Relaxed structures: P-3m1 CaCd2P2(10-11) on P63mc ZnO(10-10)

2 cells of CaCd2P2(10-11) on 4 of ZnO(10-10), with [1-210] along [2-42-3]; the film is strained by +2.9% and −3.6% in the plane and +0.6% along its normal. The learned potential PET-MAD placed the film on the substrate, for up to three pairs of terminations. DFT then relaxed up to 6 Å on each side of the interface, with the rest of the substrate held and the rest of the film rigid, and the same atoms of each slab alone.

The interface (14 Ca, 28 Cd, 64 O, 28 P and 64 Zn atoms), relaxed in r2SCAN+rVV10:
198
Lattice="6.4641 5.2019 0 -6.4641 5.2019 0 0 0 57.6" pbc="T T F"
O -1.619 3.217 7.121
O 1.613 3.217 7.121
O -1.619 8.418 7.121
O 1.613 8.418 7.121
Zn -4.855 5.027 7.444
Zn -1.623 5.027 7.444
Zn 1.609 5.027 7.444
Zn 4.841 5.027 7.444
Zn -3.235 2.608 7.923
Zn -0.003 2.608 7.923
Zn 3.229 2.608 7.923
Zn -0.003 7.809 7.923
O -0.007 0.644 8.049
O -3.239 5.846 8.049
O -0.007 5.845 8.049
O 3.225 5.846 8.049
O -3.233 3.234 9.879
O -0.001 3.234 9.879
O 3.231 3.235 9.879
O -0.001 8.436 9.879
Zn -3.234 5.194 9.952
Zn -0.002 5.194 9.952
Zn 3.231 5.194 9.952
Zn -0.002 10.396 9.952
Zn -1.617 2.624 10.796
Zn 1.615 2.624 10.796
O -4.849 5.846 10.828
O -1.617 5.846 10.828
O 1.615 5.846 10.828
O 4.847 5.846 10.828
Zn -1.617 7.826 10.796
Zn 1.615 7.826 10.796
O -1.616 3.228 12.682
O 1.616 3.228 12.682
Zn -4.848 5.204 12.682
Zn -1.616 5.204 12.682
Zn 1.616 5.204 12.682
Zn 4.848 5.204 12.682
O -1.616 8.43 12.682
O 1.616 8.43 12.682
O 0 0.627 13.615
Zn -3.232 2.603 13.615
Zn 0 2.603 13.615
Zn 3.232 2.603 13.615
O -3.232 5.829 13.615
O 0 5.829 13.615
O 3.232 5.829 13.615
Zn 0 7.805 13.615
Zn 0 0.002 15.481
O -3.232 3.228 15.481
O 0 3.228 15.481
O 3.232 3.228 15.481
Zn -3.232 5.204 15.481
Zn 0 5.204 15.481
Zn 3.232 5.204 15.481
O 0 8.43 15.481
Zn -1.616 2.603 16.414
Zn 1.616 2.603 16.414
O -4.848 5.829 16.414
O -1.616 5.829 16.414
O 1.616 5.829 16.414
O 4.848 5.829 16.414
Zn -1.616 7.805 16.414
Zn 1.616 7.805 16.414
O -1.616 3.228 18.28
O 1.616 3.228 18.28
Zn -4.848 5.204 18.28
Zn -1.616 5.204 18.28
Zn 1.616 5.204 18.28
Zn 4.848 5.204 18.28
O -1.616 8.43 18.28
O 1.616 8.43 18.28
O 0 0.627 19.213
Zn -3.232 2.603 19.213
Zn 0 2.603 19.213
Zn 3.232 2.603 19.213
O -3.232 5.829 19.213
O 0 5.829 19.213
O 3.232 5.829 19.213
Zn 0 7.805 19.213
Zn 0 0.002 21.079
O -3.232 3.228 21.079
O 0 3.228 21.079
O 3.232 3.228 21.079
Zn -3.232 5.204 21.079
Zn 0 5.204 21.079
Zn 3.232 5.204 21.079
O 0 8.43 21.079
Zn -1.616 2.603 22.012
Zn 1.616 2.603 22.012
O -4.848 5.829 22.012
O -1.616 5.829 22.012
O 1.616 5.829 22.012
O 4.848 5.829 22.012
Zn -1.616 7.805 22.012
Zn 1.616 7.805 22.012
O -1.606 3.225 23.894
O 1.664 3.238 23.863
Zn -4.87 5.208 23.874
Zn -1.581 5.214 23.876
Zn 1.624 5.208 23.89
Zn 4.823 5.183 23.858
O -1.592 8.416 23.901
O 1.582 8.434 23.864
Zn 0.062 2.607 24.744
O -3.228 5.84 24.715
Zn 3.19 7.783 24.719
O -0.041 0.64 24.769
O 0.024 5.803 24.845
O 3.241 5.819 24.844
Zn -3.21 7.801 24.838
Zn 0.011 7.769 24.848
O -3.301 3.214 26.608
O 0.129 3.266 26.642
Zn -3.217 5.198 26.572
Zn 6.359 5.161 26.615
O 3.208 3.247 26.709
Zn 3.273 5.228 26.739
O 0.108 8.376 26.73
Zn 0.008 5.264 26.78
Zn -1.584 2.626 27.047
O -4.888 5.666 27.358
O -1.672 5.98 27.442
Zn 1.635 2.392 27.603
O 4.879 6.032 27.644
Zn -1.577 7.958 27.616
O 1.652 5.687 27.719
Zn 1.709 7.654 27.744
Cd -5.461 4.647 29.414
Cd -2.377 6.269 29.591
Ca 1.992 4.747 29.789
P -1.444 9.013 29.836
Ca -1.264 1.616 29.978
P 1.708 1.842 29.971
P 2.308 7.611 30.16
P -0.748 4.601 30.59
Cd -0.033 7.109 31.215
Cd -3.105 4.256 31.483
Cd 4.702 4.262 32.419
Cd 1.412 1.895 32.503
P -1.031 1.478 33.153
P 2.269 4.202 33.218
Ca -0.598 4.544 33.532
Ca 2.566 7.083 33.591
P -3.56 4.963 33.834
P -0.285 7.514 33.806
Cd -2.769 7.318 34.521
Cd 0.463 9.919 34.521
Cd -1.224 1.871 35.759
Cd 2.008 4.472 35.759
P -0.445 4.241 36.481
P 2.787 6.842 36.481
Ca -3.332 4.653 36.787
Ca -0.1 7.254 36.787
P -6.219 5.065 37.095
P -2.987 7.666 37.095
Cd 1.021 2.235 37.816
Cd 4.253 4.836 37.816
Cd -0.666 4.59 39.054
Cd 2.566 7.191 39.054
P -3.119 4.359 39.776
P 0.113 6.96 39.776
Ca -2.774 7.373 40.082
Ca 0.458 9.974 40.082
P 0.803 2.583 40.39
P 4.035 5.184 40.39
Cd -1.653 2.354 41.11
Cd 1.579 4.955 41.11
Cd -3.34 4.709 42.348
Cd -0.108 7.31 42.348
P -2.561 7.079 43.07
P 0.671 9.68 43.07
Ca 1.016 2.29 43.376
Ca 4.248 4.891 43.376
P -1.872 2.702 43.684
P 1.361 5.303 43.684
Cd -1.095 5.073 44.405
Cd 2.137 7.674 44.405
Cd -2.782 7.428 45.643
Cd 0.45 10.029 45.643
P 1.212 2.012 46.316
P 4.444 4.613 46.316
Ca -1.691 2.429 46.641
Ca 1.541 5.03 46.641
P -1.348 5.433 46.958
P 1.884 8.034 46.958
Cd -3.819 5.235 47.747
Cd -0.587 7.836 47.747
Cd 0.844 2.524 48.798
Cd 4.076 5.125 48.798
P -1.479 2.131 49.769
P 1.753 4.732 49.769
Ca -1.11 5.123 49.882
Ca 2.122 7.723 49.882
P -3.95 5.473 50.327
P -0.718 8.074 50.327
Cd 0.01 0.11 50.507
Cd 3.242 2.711 50.507

The strained slab of P-3m1 CaCd2P2(10-11) alone (14 Ca, 28 Cd and 28 P atoms), relaxed in r2SCAN+rVV10:
70
Lattice="6.4641 5.2019 0 -6.4641 5.2019 0 0 0 34.56" pbc="T T F"
Cd -2.335 6.861 6.841
Cd 0.897 9.462 6.841
P 1.62 1.5 7.018
P 4.852 4.101 7.018
Ca -1.22 1.848 7.475
Ca 2.012 4.449 7.475
P -0.854 4.848 7.57
P 2.378 7.448 7.57
Cd -3.168 4.443 8.558
Cd 0.064 7.044 8.558
Cd 1.502 1.723 9.611
Cd 4.734 4.324 9.611
P -0.974 1.53 10.39
P 2.258 4.13 10.39
Ca -0.627 4.528 10.717
Ca 2.605 7.129 10.717
P -3.528 4.947 11.041
P -0.296 7.548 11.041
Cd -2.767 7.334 11.72
Cd 0.465 9.935 11.72
Cd -1.222 1.886 12.958
Cd 2.01 4.487 12.958
P -0.443 4.256 13.68
P 2.789 6.857 13.68
Ca -3.33 4.669 13.986
Ca -0.098 7.27 13.986
P -6.217 5.081 14.294
P -2.985 7.682 14.294
Cd 1.023 2.251 15.015
Cd 4.255 4.851 15.015
Cd -0.664 4.606 16.253
Cd 2.568 7.207 16.253
P -3.117 4.375 16.975
P 0.115 6.976 16.975
Ca -2.772 7.388 17.281
Ca 0.46 9.989 17.281
P 0.805 2.599 17.589
P 4.037 5.199 17.589
Cd -1.651 2.369 18.309
Cd 1.581 4.97 18.309
Cd -3.338 4.724 19.547
Cd -0.106 7.325 19.547
P -2.559 7.094 20.27
P 0.673 9.695 20.27
Ca 1.018 2.305 20.575
Ca 4.25 4.906 20.575
P -1.869 2.717 20.883
P 1.362 5.318 20.883
Cd -1.093 5.089 21.604
Cd 2.139 7.69 21.604
Cd -6.012 4.843 22.842
Cd -2.78 7.444 22.842
P 1.214 2.028 23.515
P 4.447 4.628 23.515
Ca -1.689 2.445 23.84
Ca 1.543 5.045 23.84
P -1.345 5.448 24.158
P 1.886 8.049 24.158
Cd -3.817 5.251 24.946
Cd -0.585 7.851 24.946
Cd 0.846 2.54 25.997
Cd 4.078 5.141 25.997
P -1.477 2.147 26.968
P 1.755 4.748 26.968
Ca -1.108 5.138 27.081
Ca 2.124 7.739 27.081
P -3.948 5.488 27.526
P -0.716 8.089 27.526
Cd 0.012 0.125 27.706
Cd 3.244 2.726 27.706
